Relaxed structures: R32 Ni3Se2(10-11) on I4mm Pb2ZrTiO6(110) [perovskite (100)]

2 cells of Ni3Se2(10-11) on 1 of Pb2ZrTiO6(110), with [10-1-2] along [1-11]; the film is strained by −1.0% and −4.2% in the plane and +2.8% along its normal. The learned potential PET-MAD placed the film on the substrate, for up to three pairs of terminations. DFT then relaxed up to 6 Å on each side of the interface, with the rest of the substrate held and the rest of the film rigid, and the same atoms of each slab alone.

The interface (18 Ni, 30 O, 10 Pb, 12 Se, 5 Ti and 5 Zr atoms), relaxed in r2SCAN+rVV10:
80
Lattice="5.7721 0 0 -0.1768 5.7694 0 0 0 44.8" pbc="T T F"
Pb 1.295 1.424 6.748
O 4.802 1.561 6.719
O 1.714 3.699 6.849
Pb 4.099 3.858 6.818
O -0.028 5.157 8.61
O 2.815 5.531 8.637
Zr 4.496 1.129 8.713
Ti 1.473 4.09 8.67
O 0.628 2.261 8.814
O 3.434 2.858 8.769
O 1.745 3.916 10.681
O 4.719 1.111 10.802
Pb 1.432 1.33 10.827
Pb 4.185 4.093 10.774
Ti 4.495 1.239 12.76
O 0.276 2.449 12.76
O 3.178 2.515 12.76
Zr 1.508 4.136 12.76
O 3.156 5.418 12.76
O 0.105 5.496 12.76
O 4.691 1.049 14.71
Pb 1.448 1.395 14.769
O 1.716 3.934 14.828
Pb 4.246 4.279 14.769
Zr 4.482 1.251 16.778
O 0.358 2.534 16.778
O 3.08 2.611 16.778
Ti 1.52 4.124 16.778
O 3.074 5.334 16.778
O 0.204 5.4 16.778
O 1.716 3.934 18.729
O 4.691 1.049 18.846
Pb 1.448 1.395 18.787
Pb 4.246 4.279 18.787
O 3.124 5.434 20.741
Ti 4.532 1.264 20.795
O 0.236 2.459 20.757
O 3.143 2.488 20.809
Zr 1.545 4.141 20.773
O 0.055 5.443 20.843
O 4.5 1.023 22.789
Pb 4.552 4.369 22.79
Pb 1.864 1.425 22.893
O 1.588 3.93 22.857
O 3.098 2.607 24.52
O 0.2 5.456 24.491
Ti 1.531 4.196 24.687
Zr 4.553 1.292 24.838
O 0.279 2.73 25.098
O 2.94 5.461 25.064
Ni 0.439 2.515 27.126
Ni 3.209 5.396 27.118
Se 5.618 0.283 27.267
Se 2.646 3.178 27.255
Ni 4.088 1.738 28.248
Ni 1.113 4.62 28.278
Ni 1.903 2.489 29.343
Se 2.668 0.289 29.395
Se 5.464 3.162 29.398
Ni 4.695 5.363 29.359
Se 5.706 0.252 31.454
Ni 0.528 2.462 31.491
Se 2.731 3.138 31.451
Ni 3.323 5.351 31.491
Ni 4.174 1.71 32.552
Ni 1.2 4.595 32.552
Ni 1.999 2.465 33.621
Ni 4.796 5.349 33.621
Se 2.739 0.265 33.689
Se 5.536 3.15 33.689
Se 0.033 0.243 35.725
Se 2.831 3.128 35.725
Ni 0.562 2.49 35.758
Ni 3.36 5.374 35.758
Ni 4.288 1.683 36.879
Ni 1.314 4.568 36.879
Ni 2.051 2.288 37.732
Ni 4.849 5.172 37.732
Se 2.906 0.2 38.111
Se -0.068 3.085 38.111

The strained slab of R32 Ni3Se2(10-11) alone (18 Ni and 12 Se atoms), relaxed in r2SCAN+rVV10:
30
Lattice="5.7721 0 0 -0.1768 5.7694 0 0 0 25.6" pbc="T T F"
Se 5.48 0.195 7.276
Se 2.506 3.08 7.275
Ni 0.4 2.324 7.606
Ni 3.197 5.208 7.606
Ni 3.992 1.697 8.464
Ni 1.017 4.582 8.464
Se 2.57 0.274 9.641
Ni 1.88 2.497 9.57
Se 5.367 3.159 9.641
Ni 4.678 5.381 9.57
Se 5.646 0.273 11.672
Ni 0.466 2.49 11.716
Se 2.672 3.158 11.672
Ni 3.264 5.375 11.716
Ni 4.112 1.733 12.782
Ni 1.138 4.618 12.782
Se 2.677 0.288 13.918
Ni 1.937 2.487 13.85
Se 5.474 3.173 13.918
Ni 4.734 5.372 13.85
Se 5.744 0.266 15.954
Ni 0.5 2.512 15.988
Se 2.769 3.151 15.954
Ni 3.298 5.397 15.988
Ni 4.226 1.706 17.108
Ni 1.252 4.591 17.108
Ni 1.99 2.311 17.962
Ni 4.787 5.195 17.962
Se 2.844 0.223 18.341
Se 5.642 3.108 18.341

The interface (18 Ni, 30 O, 10 Pb, 12 Se, 5 Ti and 5 Zr atoms), relaxed in r2SCAN+rVV10:
80
Lattice="5.7721 0 0 -0.1768 5.7694 0 0 0 44.8" pbc="T T F"
O 0.216 2.483 6.806
O 3.113 5.479 6.814
O 3.178 2.519 6.892
Zr 1.514 4.131 6.889
O 0.097 5.491 6.87
Ti 4.5 1.241 6.989
Pb 1.519 1.359 8.682
Pb 4.305 4.229 8.657
O 4.66 1.079 8.784
O 1.671 3.965 8.837
O 3.076 2.59 10.817
O 0.221 5.396 10.84
Zr 4.483 1.246 10.865
O 0.354 2.541 10.854
Ti 1.515 4.126 10.857
O 3.079 5.32 10.851
Pb 1.448 1.395 12.841
O 1.716 3.934 12.782
Pb 4.246 4.279 12.841
O 4.691 1.049 12.899
Ti 4.495 1.239 14.85
O 0.276 2.449 14.85
O 3.178 2.515 14.85
Zr 1.508 4.136 14.85
O 3.156 5.418 14.85
O 0.105 5.496 14.85
O 4.691 1.049 16.8
Pb 1.448 1.395 16.859
O 1.716 3.934 16.918
Pb 4.246 4.279 16.859
Zr 4.482 1.251 18.868
O 0.358 2.534 18.868
O 3.08 2.611 18.868
Ti 1.52 4.124 18.868
O 3.074 5.334 18.868
O 0.204 5.4 18.868
Pb 1.428 1.381 20.837
O 1.712 3.939 20.812
Pb 4.245 4.287 20.832
O 4.719 1.022 20.923
O 0.257 2.462 22.841
O 3.172 2.513 22.844
O 3.148 5.423 22.833
Ti 4.477 1.245 22.919
Zr 1.528 4.108 22.901
O 0.132 5.487 22.907
Pb 1.346 1.378 24.723
Pb 4.24 4.351 24.72
O 4.72 1.006 24.813
O 1.845 3.817 24.962
Ni 1.898 3.844 27.027
Ni 4.884 0.935 27.1
Se 2.735 0.257 27.197
Se 5.515 3.115 27.195
Ni 1.236 1.668 28.203
Ni 4.038 4.543 28.2
Se 5.59 0.215 29.327
Ni 4.83 2.408 29.311
Se 2.603 3.11 29.317
Ni 1.866 5.293 29.288
Se 2.67 0.375 31.389
Ni 4.864 1.029 31.431
Se 5.466 3.258 31.395
Ni 1.886 3.92 31.428
Ni 1.197 1.773 32.491
Ni 3.995 4.657 32.491
Se 5.569 0.294 33.628
Ni 4.816 2.506 33.56
Se 2.595 3.178 33.628
Ni 1.841 5.391 33.56
Se 2.655 0.474 35.664
Ni 4.884 1.071 35.697
Se 5.453 3.358 35.664
Ni 1.91 3.956 35.697
Ni 1.167 1.886 36.817
Ni 3.964 4.771 36.817
Ni 4.637 2.554 37.671
Ni 1.663 5.438 37.671
Se 5.499 0.459 38.05
Se 2.524 3.344 38.05
